Relaxed structures from a DFT study of N at the Σ13 (431)[-111] symmetric tilt grain boundary in bcc Mo

They can include metastable forms and reference structures, such as a clean host or a free molecule. Learned potentials proposed many of the starting structures, and made any amorphous part.

A periodic cell (Mo160N), relaxed in r2SCAN with the first 24 atoms held:
161
Lattice="10.9146 0 0 -4.5478 9.2756 0 0 0 25.2111" pbc="T T T"
Mo 1.447 1.663 0.618
Mo 4.175 1.663 0.618
Mo 6.904 1.663 0.618
Mo 9.633 1.663 0.618
Mo -2.049 4.208 0.898
Mo 0.68 4.208 0.898
Mo 3.409 4.208 0.898
Mo 6.138 4.208 0.898
Mo -2.865 6.838 1.715
Mo -0.137 6.838 1.715
Mo 2.592 6.838 1.715
Mo 5.321 6.838 1.715
Mo -0.591 2.2 23.496
Mo 2.138 2.2 23.496
Mo 4.866 2.2 23.496
Mo 7.595 2.2 23.496
Mo -4.323 8.845 24.313
Mo -1.594 8.845 24.313
Mo 1.135 8.845 24.313
Mo 3.864 8.845 24.313
Mo -0.827 6.301 24.593
Mo 1.902 6.301 24.593
Mo 4.63 6.301 24.593
Mo 7.359 6.301 24.593
Mo -3.894 9.239 2.325
Mo -1.165 9.239 2.326
Mo 1.562 9.241 2.327
Mo 4.293 9.239 2.325
Mo -0.269 2.51 2.941
Mo 2.46 2.511 2.937
Mo 5.189 2.512 2.937
Mo 7.918 2.512 2.937
Mo 4.331 4.968 3.448
Mo 7.062 4.97 3.449
Mo -1.127 4.969 3.451
Mo 1.601 4.969 3.451
Mo -2.057 7.471 4.156
Mo 0.669 7.471 4.154
Mo 3.398 7.469 4.156
Mo 6.131 7.469 4.152
Mo 1.575 0.698 4.769
Mo 4.299 0.7 4.771
Mo 7.03 0.699 4.766
Mo 9.76 0.696 4.765
Mo 0.652 3.198 5.369
Mo 3.381 3.196 5.365
Mo 6.113 3.197 5.363
Mo 8.84 3.198 5.37
Mo -0.232 5.684 5.962
Mo 2.499 5.685 5.954
Mo 5.234 5.682 5.952
Mo 7.963 5.68 5.965
Mo -3.89 8.191 6.625
Mo -1.167 8.196 6.63
Mo 1.557 8.195 6.626
Mo 4.291 8.193 6.616
Mo -0.231 1.4 7.216
Mo 2.493 1.408 7.236
Mo 5.227 1.403 7.225
Mo 7.957 1.403 7.218
Mo -1.136 3.896 7.84
Mo 1.575 3.907 7.802
Mo 4.318 3.9 7.797
Mo 7.044 3.899 7.817
Mo -2.054 6.395 8.443
Mo 0.66 6.414 8.435
Mo 3.403 6.419 8.404
Mo 6.126 6.394 8.432
Mo -2.991 8.884 9.121
Mo -0.275 8.913 9.149
Mo 2.449 8.9 9.14
Mo 5.177 8.892 9.12
Mo 8.857 2.086 9.646
Mo 0.713 2.082 9.71
Mo 3.438 2.121 9.66
Mo 6.152 2.093 9.652
Mo 2.535 4.658 10.171
Mo 5.273 4.638 10.254
Mo 7.996 4.619 10.291
Mo -0.22 4.655 10.296
Mo 4.157 6.986 10.88
Mo 6.957 7.005 10.881
Mo -1.252 7.051 10.898
Mo 1.471 7.051 10.897
Mo 10.462 0.113 11.589
Mo 2.45 0.438 11.676
Mo 5.174 0.395 11.685
Mo 7.87 0.382 11.687
N 0.758 1.671 11.784
Mo -0.934 2.888 12.001
Mo 4.494 2.989 11.997
Mo 7.194 2.953 11.998
Mo 1.906 3.274 12.088
Mo -3.283 7.624 13.227
Mo 2.17 7.646 13.232
Mo 4.891 7.584 13.234
Mo -0.566 7.658 13.227
Mo -2.492 5.086 13.479
Mo 0.186 5.107 13.522
Mo 5.688 5.057 13.51
Mo 2.994 5.132 13.568
Mo 6.506 2.451 14.338
Mo 9.22 2.475 14.349
Mo 1.067 2.498 14.386
Mo 3.787 2.46 14.351
Mo 10.252 0.058 14.934
Mo 2.065 0.048 14.958
Mo 7.535 0.045 14.952
Mo 4.799 0.054 14.955
Mo -1.567 6.779 15.56
Mo 1.155 6.781 15.565
Mo 3.885 6.768 15.571
Mo 6.627 6.77 15.552
Mo -0.717 4.324 16.078
Mo 2.013 4.303 16.086
Mo 4.758 4.308 16.088
Mo 7.481 4.318 16.071
Mo 0.218 1.805 16.782
Mo 2.957 1.807 16.787
Mo 5.688 1.808 16.784
Mo 8.41 1.808 16.785
Mo -3.411 8.582 17.39
Mo -0.681 8.582 17.395
Mo 2.048 8.581 17.393
Mo 4.781 8.581 17.382
Mo -2.489 6.078 17.992
Mo 0.24 6.077 17.993
Mo 2.971 6.079 17.995
Mo 5.7 6.075 17.992
Mo -1.608 3.588 18.585
Mo 1.12 3.588 18.585
Mo 3.85 3.586 18.586
Mo 6.581 3.588 18.587
Mo 2.055 1.072 19.255
Mo 4.785 1.072 19.255
Mo 7.515 1.071 19.253
Mo 10.242 1.073 19.253
Mo -1.613 7.86 19.842
Mo 1.116 7.861 19.844
Mo 3.845 7.859 19.841
Mo 6.573 7.86 19.841
Mo -0.691 5.356 20.445
Mo 2.038 5.356 20.447
Mo 4.766 5.355 20.445
Mo 7.495 5.355 20.446
Mo 0.223 2.85 21.06
Mo 2.953 2.851 21.059
Mo 5.683 2.85 21.058
Mo 8.41 2.85 21.058
Mo 1.155 0.343 21.76
Mo 3.883 0.344 21.762
Mo 6.612 0.343 21.761
Mo 9.34 0.344 21.761
Mo -2.538 7.16 22.273
Mo 0.19 7.161 22.273
Mo 2.919 7.16 22.273
Mo 5.648 7.16 22.272
Mo -1.618 4.608 22.888
Mo 1.111 4.608 22.886
Mo 3.84 4.608 22.887
Mo 6.568 4.608 22.887

A periodic cell (Mo159N), relaxed in r2SCAN with the first 24 atoms held:
160
Lattice="10.9146 0 0 -4.5478 9.2756 0 0 0 25.2111" pbc="T T T"
Mo 1.447 1.663 0.618
Mo 4.175 1.663 0.618
Mo 6.904 1.663 0.618
Mo 9.633 1.663 0.618
Mo -2.049 4.208 0.898
Mo 0.68 4.208 0.898
Mo 3.409 4.208 0.898
Mo 6.138 4.208 0.898
Mo -2.865 6.838 1.715
Mo -0.137 6.838 1.715
Mo 2.592 6.838 1.715
Mo 5.321 6.838 1.715
Mo -0.591 2.2 23.496
Mo 2.138 2.2 23.496
Mo 4.866 2.2 23.496
Mo 7.595 2.2 23.496
Mo -4.323 8.845 24.313
Mo -1.594 8.845 24.313
Mo 1.135 8.845 24.313
Mo 3.864 8.845 24.313
Mo -0.827 6.301 24.593
Mo 1.902 6.301 24.593
Mo 4.63 6.301 24.593
Mo 7.359 6.301 24.593
Mo -3.902 9.244 2.34
Mo -1.175 9.245 2.341
Mo 1.554 9.245 2.342
Mo 4.284 9.244 2.341
Mo -0.278 2.513 2.954
Mo 2.451 2.516 2.955
Mo 5.178 2.517 2.953
Mo 7.908 2.516 2.954
Mo -1.135 4.971 3.466
Mo 1.593 4.972 3.469
Mo 4.321 4.973 3.466
Mo 7.05 4.973 3.466
Mo -2.069 7.476 4.174
Mo 0.658 7.475 4.173
Mo 3.388 7.474 4.175
Mo 6.118 7.474 4.17
Mo 1.559 0.707 4.795
Mo 4.286 0.707 4.796
Mo 7.015 0.704 4.792
Mo 9.747 0.704 4.791
Mo 0.641 3.207 5.403
Mo 3.362 3.206 5.4
Mo 6.087 3.206 5.399
Mo 8.823 3.203 5.395
Mo -0.246 5.691 5.989
Mo 2.478 5.688 5.994
Mo 5.204 5.691 5.992
Mo 7.94 5.689 5.989
Mo 4.272 8.198 6.648
Mo -3.914 8.201 6.653
Mo -1.185 8.204 6.656
Mo 1.544 8.199 6.658
Mo 7.933 1.411 7.248
Mo -0.246 1.409 7.258
Mo 2.468 1.422 7.27
Mo 5.201 1.418 7.264
Mo -1.167 3.9 7.853
Mo 1.551 3.909 7.889
Mo 4.269 3.919 7.877
Mo 7.007 3.915 7.853
Mo -2.093 6.417 8.461
Mo 0.642 6.418 8.476
Mo 3.348 6.395 8.489
Mo 6.087 6.406 8.472
Mo -3.014 8.918 9.162
Mo -0.291 8.929 9.177
Mo 2.444 8.92 9.166
Mo 5.16 8.909 9.153
Mo 3.394 2.141 9.726
Mo 6.123 2.113 9.694
Mo 8.852 2.111 9.677
Mo 0.722 2.099 9.798
Mo 5.178 4.644 10.334
Mo 7.939 4.644 10.302
Mo -0.28 4.698 10.29
Mo 2.406 4.584 10.45
Mo 1.458 7.047 10.928
Mo 4.162 7.013 10.909
Mo 6.925 7.029 10.901
Mo -1.28 7.098 10.898
Mo 10.514 0.206 11.66
Mo 5.169 0.417 11.701
Mo 7.881 0.418 11.713
Mo 2.414 0.522 11.766
N 0.843 1.84 11.938
Mo -0.885 2.955 11.955
Mo 4.365 2.96 12.026
Mo 7.167 2.97 11.998
Mo 3.027 5.14 13.234
Mo -3.258 7.632 13.216
Mo 4.916 7.607 13.236
Mo -0.538 7.664 13.208
Mo 2.203 7.671 13.221
Mo 0.324 5.104 13.327
Mo -2.457 5.096 13.435
Mo 5.748 5.081 13.485
Mo 1.165 2.441 13.951
Mo 3.823 2.447 14.349
Mo 6.534 2.452 14.317
Mo 9.266 2.472 14.292
Mo 4.839 0.037 14.942
Mo 2.101 0.072 14.901
Mo 7.57 0.052 14.942
Mo 10.299 0.075 14.912
Mo 1.21 6.746 15.5
Mo -1.516 6.751 15.512
Mo 3.928 6.763 15.532
Mo 6.669 6.777 15.532
Mo -0.638 4.281 15.98
Mo 2.054 4.292 15.962
Mo 4.787 4.323 16.036
Mo 7.526 4.31 16.04
Mo 0.273 1.815 16.696
Mo 2.972 1.815 16.727
Mo 8.45 1.808 16.744
Mo 5.724 1.805 16.757
Mo -3.374 8.58 17.358
Mo -0.647 8.572 17.354
Mo 2.086 8.572 17.367
Mo 4.817 8.583 17.359
Mo -2.443 6.064 17.948
Mo 0.278 6.06 17.944
Mo 2.996 6.067 17.95
Mo 5.73 6.073 17.96
Mo -1.569 3.578 18.543
Mo 1.152 3.582 18.53
Mo 3.875 3.585 18.546
Mo 6.609 3.586 18.555
Mo 2.077 1.071 19.219
Mo 4.805 1.07 19.223
Mo 7.542 1.07 19.229
Mo 10.269 1.075 19.222
Mo -1.587 7.854 19.813
Mo 1.139 7.854 19.813
Mo 3.871 7.858 19.818
Mo 6.6 7.857 19.811
Mo -0.666 5.349 20.413
Mo 2.058 5.351 20.414
Mo 4.785 5.355 20.418
Mo 7.519 5.352 20.418
Mo 0.24 2.848 21.036
Mo 5.696 2.849 21.039
Mo 8.428 2.85 21.038
Mo 2.966 2.851 21.034
Mo 1.17 0.345 21.74
Mo 3.896 0.343 21.744
Mo 6.625 0.344 21.745
Mo 9.357 0.344 21.745
Mo -2.525 7.159 22.255
Mo 0.203 7.159 22.257
Mo 2.931 7.161 22.258
Mo 5.661 7.16 22.259
Mo -1.61 4.609 22.872
Mo 1.119 4.609 22.869
Mo 3.847 4.609 22.872
Mo 6.577 4.609 22.871

A slab (Mo160N), relaxed in r2SCAN with the first 24 atoms held:
161
Lattice="10.9146 0 0 -4.5478 9.2756 0 0 0 36.94" pbc="T T F"
Mo -0.585 2.224 16.757
Mo 2.144 2.224 16.757
Mo 4.873 2.224 16.757
Mo 7.601 2.224 16.757
Mo -4.319 8.871 17.565
Mo -1.59 8.871 17.565
Mo 1.139 8.871 17.565
Mo 3.868 8.871 17.565
Mo -0.819 6.332 17.856
Mo 1.911 6.332 17.856
Mo 4.639 6.332 17.856
Mo 7.368 6.332 17.856
Mo 1.452 1.682 19.084
Mo 4.18 1.682 19.084
Mo 6.909 1.682 19.084
Mo 9.638 1.682 19.084
Mo -2.052 4.222 19.363
Mo 0.677 4.222 19.363
Mo 3.405 4.222 19.363
Mo 6.134 4.222 19.363
Mo -2.862 6.845 20.187
Mo -0.134 6.845 20.187
Mo 2.595 6.845 20.187
Mo 5.324 6.845 20.187
Mo -3.418 7.456 6.494
Mo -0.689 7.456 6.494
Mo 2.04 7.456 6.494
Mo 4.768 7.456 6.494
Mo 0.184 5.036 7.017
Mo 2.912 5.036 7.017
Mo 5.641 5.036 7.017
Mo 8.37 5.036 7.017
Mo 1.145 2.534 7.617
Mo 3.874 2.534 7.617
Mo 6.603 2.534 7.617
Mo 9.331 2.534 7.617
Mo 2.037 0.059 8.109
Mo 4.766 0.059 8.109
Mo 7.494 0.059 8.109
Mo 10.223 0.059 8.109
Mo -1.564 6.82 8.769
Mo 1.165 6.82 8.769
Mo 3.894 6.82 8.769
Mo 6.622 6.82 8.769
Mo -0.677 4.317 9.371
Mo 2.052 4.317 9.371
Mo 4.781 4.317 9.371
Mo 7.509 4.317 9.371
Mo 0.267 1.818 9.998
Mo 2.995 1.818 9.998
Mo 5.724 1.818 9.998
Mo 8.453 1.818 9.998
Mo -3.392 8.615 10.601
Mo -0.663 8.615 10.602
Mo 2.065 8.615 10.602
Mo 4.794 8.615 10.602
Mo -2.49 6.102 11.256
Mo 0.239 6.102 11.256
Mo 2.968 6.102 11.256
Mo 5.696 6.102 11.256
Mo -1.595 3.592 11.849
Mo 1.134 3.592 11.849
Mo 3.862 3.592 11.849
Mo 6.591 3.592 11.849
Mo 2.065 1.087 12.498
Mo 4.794 1.087 12.498
Mo 7.522 1.087 12.498
Mo 10.251 1.087 12.498
Mo -1.612 7.89 13.09
Mo 1.117 7.89 13.09
Mo 3.846 7.89 13.09
Mo 6.574 7.89 13.09
Mo -0.673 5.383 13.701
Mo 2.056 5.383 13.701
Mo 4.785 5.383 13.701
Mo 7.513 5.383 13.7
Mo 0.238 2.876 14.312
Mo 2.967 2.876 14.312
Mo 5.695 2.877 14.311
Mo 8.424 2.876 14.312
Mo 1.165 0.371 15.007
Mo 3.894 0.371 15.007
Mo 6.622 0.371 15.007
Mo 9.351 0.371 15.007
Mo -2.528 7.185 15.521
Mo 0.2 7.185 15.522
Mo 2.929 7.184 15.521
Mo 5.658 7.185 15.521
Mo -1.609 4.633 16.148
Mo 1.12 4.632 16.149
Mo 3.849 4.633 16.149
Mo 6.578 4.632 16.148
Mo -3.891 9.257 20.791
Mo -1.161 9.255 20.793
Mo 1.567 9.256 20.793
Mo 4.297 9.256 20.793
Mo -0.262 2.533 21.415
Mo 2.466 2.532 21.416
Mo 5.195 2.532 21.416
Mo 7.923 2.532 21.415
Mo -1.117 4.991 21.924
Mo 1.613 4.993 21.931
Mo 4.344 4.991 21.928
Mo 7.069 4.993 21.932
Mo -2.045 7.501 22.63
Mo 0.683 7.497 22.631
Mo 3.413 7.499 22.631
Mo 6.142 7.498 22.631
Mo 1.592 0.73 23.236
Mo 4.322 0.73 23.241
Mo 7.049 0.728 23.239
Mo 9.776 0.728 23.238
Mo 0.651 3.238 23.849
Mo 3.383 3.235 23.849
Mo 6.112 3.234 23.849
Mo 8.84 3.236 23.848
Mo -0.215 5.719 24.444
Mo 2.517 5.707 24.434
Mo 5.236 5.709 24.442
Mo 7.971 5.706 24.439
Mo -3.882 8.216 25.092
Mo -1.154 8.217 25.088
Mo 1.579 8.213 25.089
Mo 4.304 8.214 25.094
Mo -0.222 1.446 25.675
Mo 2.503 1.447 25.684
Mo 5.234 1.445 25.688
Mo 7.962 1.45 25.681
Mo -1.135 3.952 26.34
Mo 1.601 3.96 26.33
Mo 4.328 3.956 26.329
Mo 7.056 3.964 26.333
Mo -2.019 6.445 26.944
Mo 0.704 6.427 26.908
Mo 6.168 6.44 26.935
Mo 3.428 6.437 26.954
Mo -2.965 8.943 27.562
Mo -0.226 8.934 27.582
Mo 2.503 8.94 27.565
Mo 5.22 8.944 27.58
Mo 8.904 2.182 28.147
Mo 0.704 2.164 28.167
Mo 3.436 2.168 28.167
Mo 6.169 2.157 28.187
Mo -0.229 4.692 28.813
Mo 2.482 4.684 28.821
Mo 5.214 4.67 28.82
Mo 7.942 4.679 28.828
Mo 4.397 7.084 29.318
Mo -1.138 7.165 29.293
Mo 7.023 7.153 29.334
Mo 1.583 7.166 29.398
Mo 2.444 0.386 29.93
Mo 10.637 0.376 29.929
Mo 5.093 0.424 30.01
Mo 7.886 0.355 30.007
Mo -1.164 2.788 30.43
Mo 1.567 2.8 30.437
Mo 7.053 2.821 30.43
Mo 4.279 2.837 30.465
N 2.064 8.444 30.811

A slab (Mo160N), relaxed in r2SCAN with the first 24 atoms held:
161
Lattice="10.9146 0 0 -4.5478 9.2756 0 0 0 36.94" pbc="T T F"
Mo -0.585 2.224 16.757
Mo 2.144 2.224 16.757
Mo 4.873 2.224 16.757
Mo 7.601 2.224 16.757
Mo -4.319 8.871 17.565
Mo -1.59 8.871 17.565
Mo 1.139 8.871 17.565
Mo 3.868 8.871 17.565
Mo -0.819 6.332 17.856
Mo 1.911 6.332 17.856
Mo 4.639 6.332 17.856
Mo 7.368 6.332 17.856
Mo 1.452 1.682 19.084
Mo 4.18 1.682 19.084
Mo 6.909 1.682 19.084
Mo 9.638 1.682 19.084
Mo -2.052 4.222 19.363
Mo 0.677 4.222 19.363
Mo 3.405 4.222 19.363
Mo 6.134 4.222 19.363
Mo -2.862 6.845 20.187
Mo -0.134 6.845 20.187
Mo 2.595 6.845 20.187
Mo 5.324 6.845 20.187
Mo -3.421 7.449 6.494
Mo -0.693 7.449 6.494
Mo 2.036 7.449 6.494
Mo 4.765 7.449 6.494
Mo 0.18 5.03 7.017
Mo 2.909 5.03 7.017
Mo 5.638 5.03 7.017
Mo 8.366 5.029 7.017
Mo 1.142 2.528 7.617
Mo 3.87 2.528 7.618
Mo 6.599 2.528 7.618
Mo 9.328 2.528 7.617
Mo 2.034 0.053 8.109
Mo 4.763 0.053 8.109
Mo 7.491 0.053 8.109
Mo 10.22 0.053 8.109
Mo -1.567 6.814 8.769
Mo 1.162 6.814 8.769
Mo 3.891 6.814 8.769
Mo 6.619 6.814 8.769
Mo -0.679 4.312 9.372
Mo 2.049 4.312 9.372
Mo 4.778 4.312 9.371
Mo 7.507 4.312 9.372
Mo 0.264 1.813 9.998
Mo 2.993 1.813 9.998
Mo 5.721 1.813 9.998
Mo 8.45 1.813 9.998
Mo -3.394 8.61 10.602
Mo -0.666 8.61 10.601
Mo 2.063 8.61 10.602
Mo 4.792 8.61 10.601
Mo -2.492 6.098 11.256
Mo 0.237 6.098 11.256
Mo 2.966 6.098 11.256
Mo 5.694 6.098 11.256
Mo -1.597 3.588 11.849
Mo 1.131 3.588 11.849
Mo 3.86 3.588 11.849
Mo 6.589 3.588 11.849
Mo 2.063 1.083 12.498
Mo 4.792 1.084 12.498
Mo 7.521 1.084 12.498
Mo 10.249 1.084 12.498
Mo -1.613 7.886 13.09
Mo 1.116 7.887 13.09
Mo 3.844 7.886 13.09
Mo 6.573 7.887 13.09
Mo -0.674 5.38 13.701
Mo 2.055 5.38 13.701
Mo 4.783 5.38 13.7
Mo 7.512 5.38 13.701
Mo 0.237 2.874 14.312
Mo 2.965 2.874 14.312
Mo 5.694 2.874 14.311
Mo 8.423 2.874 14.312
Mo 1.164 0.369 15.007
Mo 3.893 0.369 15.008
Mo 6.621 0.369 15.007
Mo 9.35 0.369 15.008
Mo -2.529 7.183 15.522
Mo 0.2 7.183 15.521
Mo 2.928 7.183 15.522
Mo 5.657 7.183 15.521
Mo -1.609 4.631 16.149
Mo 1.12 4.633 16.15
Mo 3.849 4.631 16.148
Mo 6.577 4.632 16.149
Mo -3.891 9.255 20.794
Mo -1.162 9.256 20.793
Mo 1.566 9.256 20.794
Mo 4.296 9.255 20.791
Mo -0.263 2.531 21.416
Mo 2.466 2.531 21.417
Mo 5.194 2.532 21.416
Mo 7.923 2.531 21.415
Mo -1.115 4.991 21.932
Mo 1.613 4.99 21.93
Mo 4.341 4.991 21.93
Mo 7.07 4.99 21.93
Mo -2.043 7.494 22.628
Mo 0.685 7.495 22.627
Mo 3.412 7.496 22.624
Mo 6.139 7.498 22.631
Mo 1.59 0.727 23.241
Mo 4.317 0.726 23.239
Mo 7.05 0.726 23.236
Mo 9.778 0.727 23.242
Mo 3.381 3.234 23.849
Mo 6.111 3.234 23.846
Mo 8.842 3.232 23.85
Mo 0.656 3.23 23.852
Mo -0.216 5.702 24.441
Mo 2.512 5.705 24.443
Mo 5.238 5.709 24.439
Mo 7.968 5.706 24.44
Mo -3.872 8.208 25.09
Mo -1.15 8.21 25.089
Mo 1.583 8.207 25.087
Mo 4.31 8.216 25.101
Mo -0.225 1.444 25.691
Mo 2.501 1.445 25.689
Mo 5.234 1.444 25.677
Mo 7.959 1.448 25.684
Mo -1.124 3.954 26.339
Mo 1.605 3.956 26.341
Mo 4.328 3.959 26.333
Mo 7.052 3.96 26.328
Mo -2.013 6.433 26.939
Mo 0.718 6.432 26.938
Mo 3.437 6.434 26.947
Mo 6.164 6.444 26.941
Mo -2.968 8.923 27.573
Mo -0.224 8.928 27.555
Mo 2.5 8.935 27.57
Mo 5.231 8.926 27.556
Mo 0.692 2.143 28.179
Mo 3.433 2.156 28.163
Mo 6.148 2.172 28.152
Mo 8.856 2.151 28.169
Mo -0.241 4.663 28.844
Mo 2.494 4.682 28.837
Mo 5.204 4.685 28.826
Mo 7.935 4.694 28.801
Mo -1.12 7.123 29.326
Mo 1.599 7.147 29.325
Mo 4.337 7.165 29.325
Mo 7.043 7.154 29.332
Mo 2.547 0.316 29.892
Mo 5.194 0.355 29.924
Mo 7.899 0.401 29.893
Mo 10.672 0.424 30.018
Mo 4.32 2.783 30.447
Mo 1.596 2.682 30.494
Mo -1.354 2.909 30.503
Mo 6.963 2.851 30.456
N 0.056 1.865 31.395

A slab (Mo160N), relaxed in r2SCAN with the first 24 atoms held:
161
Lattice="10.9146 0 0 -4.5478 9.2756 0 0 0 36.94" pbc="T T F"
Mo -0.585 2.224 16.757
Mo 2.144 2.224 16.757
Mo 4.873 2.224 16.757
Mo 7.601 2.224 16.757
Mo -4.319 8.871 17.565
Mo -1.59 8.871 17.565
Mo 1.139 8.871 17.565
Mo 3.868 8.871 17.565
Mo -0.819 6.332 17.856
Mo 1.911 6.332 17.856
Mo 4.639 6.332 17.856
Mo 7.368 6.332 17.856
Mo 1.452 1.682 19.084
Mo 4.18 1.682 19.084
Mo 6.909 1.682 19.084
Mo 9.638 1.682 19.084
Mo -2.052 4.222 19.363
Mo 0.677 4.222 19.363
Mo 3.405 4.222 19.363
Mo 6.134 4.222 19.363
Mo -2.862 6.845 20.187
Mo -0.134 6.845 20.187
Mo 2.595 6.845 20.187
Mo 5.324 6.845 20.187
Mo -3.422 7.448 6.494
Mo -0.693 7.448 6.494
Mo 2.036 7.448 6.494
Mo 4.764 7.448 6.494
Mo 0.18 5.029 7.017
Mo 2.909 5.029 7.017
Mo 5.637 5.029 7.017
Mo 8.366 5.029 7.017
Mo 1.141 2.527 7.618
Mo 3.87 2.527 7.618
Mo 6.599 2.527 7.618
Mo 9.327 2.527 7.618
Mo 2.034 0.052 8.109
Mo 4.762 0.052 8.109
Mo 7.491 0.052 8.109
Mo 10.219 0.052 8.109
Mo -1.567 6.813 8.769
Mo 1.162 6.813 8.769
Mo 3.89 6.813 8.769
Mo 6.619 6.813 8.769
Mo -0.68 4.311 9.372
Mo 2.049 4.311 9.372
Mo 4.778 4.311 9.372
Mo 7.506 4.311 9.372
Mo 0.263 1.812 9.998
Mo 2.992 1.812 9.998
Mo 5.721 1.812 9.998
Mo 8.449 1.812 9.998
Mo -3.395 8.61 10.602
Mo -0.666 8.609 10.602
Mo 2.063 8.61 10.602
Mo 4.791 8.609 10.602
Mo -2.492 6.097 11.256
Mo 0.237 6.097 11.256
Mo 2.965 6.097 11.256
Mo 5.694 6.097 11.256
Mo -1.597 3.587 11.849
Mo 1.131 3.587 11.849
Mo 3.86 3.587 11.849
Mo 6.588 3.587 11.849
Mo 2.063 1.083 12.498
Mo 4.792 1.083 12.498
Mo 7.521 1.083 12.498
Mo 10.249 1.083 12.498
Mo -1.613 7.886 13.09
Mo 1.115 7.886 13.09
Mo 3.844 7.886 13.09
Mo 6.572 7.886 13.09
Mo -0.674 5.38 13.701
Mo 2.054 5.38 13.701
Mo 4.783 5.379 13.701
Mo 7.512 5.38 13.701
Mo 0.237 2.874 14.312
Mo 2.965 2.874 14.312
Mo 5.694 2.874 14.311
Mo 8.423 2.874 14.312
Mo 1.164 0.369 15.007
Mo 3.893 0.369 15.007
Mo 6.621 0.369 15.007
Mo 9.35 0.369 15.008
Mo -2.529 7.183 15.522
Mo 0.2 7.183 15.521
Mo 2.929 7.183 15.521
Mo 5.657 7.182 15.521
Mo -1.609 4.631 16.148
Mo 1.12 4.632 16.149
Mo 3.849 4.631 16.149
Mo 6.577 4.632 16.15
Mo -3.892 9.256 20.792
Mo -1.161 9.256 20.794
Mo 1.566 9.255 20.794
Mo 4.294 9.257 20.795
Mo -0.265 2.532 21.416
Mo 2.465 2.531 21.415
Mo 5.194 2.533 21.416
Mo 7.922 2.532 21.417
Mo -1.116 4.992 21.931
Mo 1.612 4.99 21.932
Mo 4.341 4.991 21.93
Mo 7.07 4.991 21.93
Mo -2.045 7.495 22.622
Mo 0.686 7.499 22.63
Mo 3.414 7.498 22.629
Mo 6.142 7.497 22.63
Mo 1.589 0.727 23.24
Mo 4.319 0.725 23.241
Mo 7.046 0.73 23.243
Mo 9.776 0.728 23.241
Mo 0.65 3.234 23.846
Mo 3.382 3.233 23.848
Mo 6.11 3.232 23.851
Mo 8.837 3.231 23.852
Mo -0.222 5.708 24.44
Mo 2.509 5.706 24.439
Mo 5.241 5.707 24.437
Mo 7.968 5.709 24.444
Mo -3.874 8.211 25.087
Mo -1.143 8.218 25.097
Mo 1.584 8.21 25.09
Mo 4.304 8.214 25.091
Mo -0.229 1.446 25.688
Mo 2.498 1.449 25.679
Mo 5.23 1.443 25.688
Mo 7.956 1.445 25.693
Mo -1.126 3.959 26.334
Mo 1.597 3.958 26.331
Mo 4.331 3.953 26.327
Mo 7.055 3.961 26.333
Mo 0.709 6.442 26.946
Mo 3.448 6.436 26.934
Mo 6.163 6.444 26.936
Mo -2.023 6.428 26.95
Mo -0.251 8.936 27.545
Mo -2.96 8.942 27.569
Mo 2.492 8.93 27.592
Mo 5.23 8.939 27.559
Mo 0.695 2.165 28.169
Mo 3.413 2.161 28.169
Mo 6.143 2.163 28.177
Mo 8.874 2.175 28.193
Mo -0.255 4.674 28.831
Mo 2.488 4.67 28.811
Mo 5.229 4.673 28.822
Mo 7.94 4.713 28.815
Mo 1.585 7.146 29.296
Mo 4.325 7.124 29.328
Mo -1.134 7.176 29.321
Mo 7.048 7.159 29.326
Mo 2.448 0.398 29.94
Mo 10.657 0.369 29.93
Mo 8.022 0.285 29.973
Mo 5.188 0.414 29.996
Mo -1.167 2.825 30.429
Mo 4.197 2.893 30.448
Mo 1.582 2.822 30.457
Mo 6.968 2.775 30.527
N 6.604 0.998 31.234
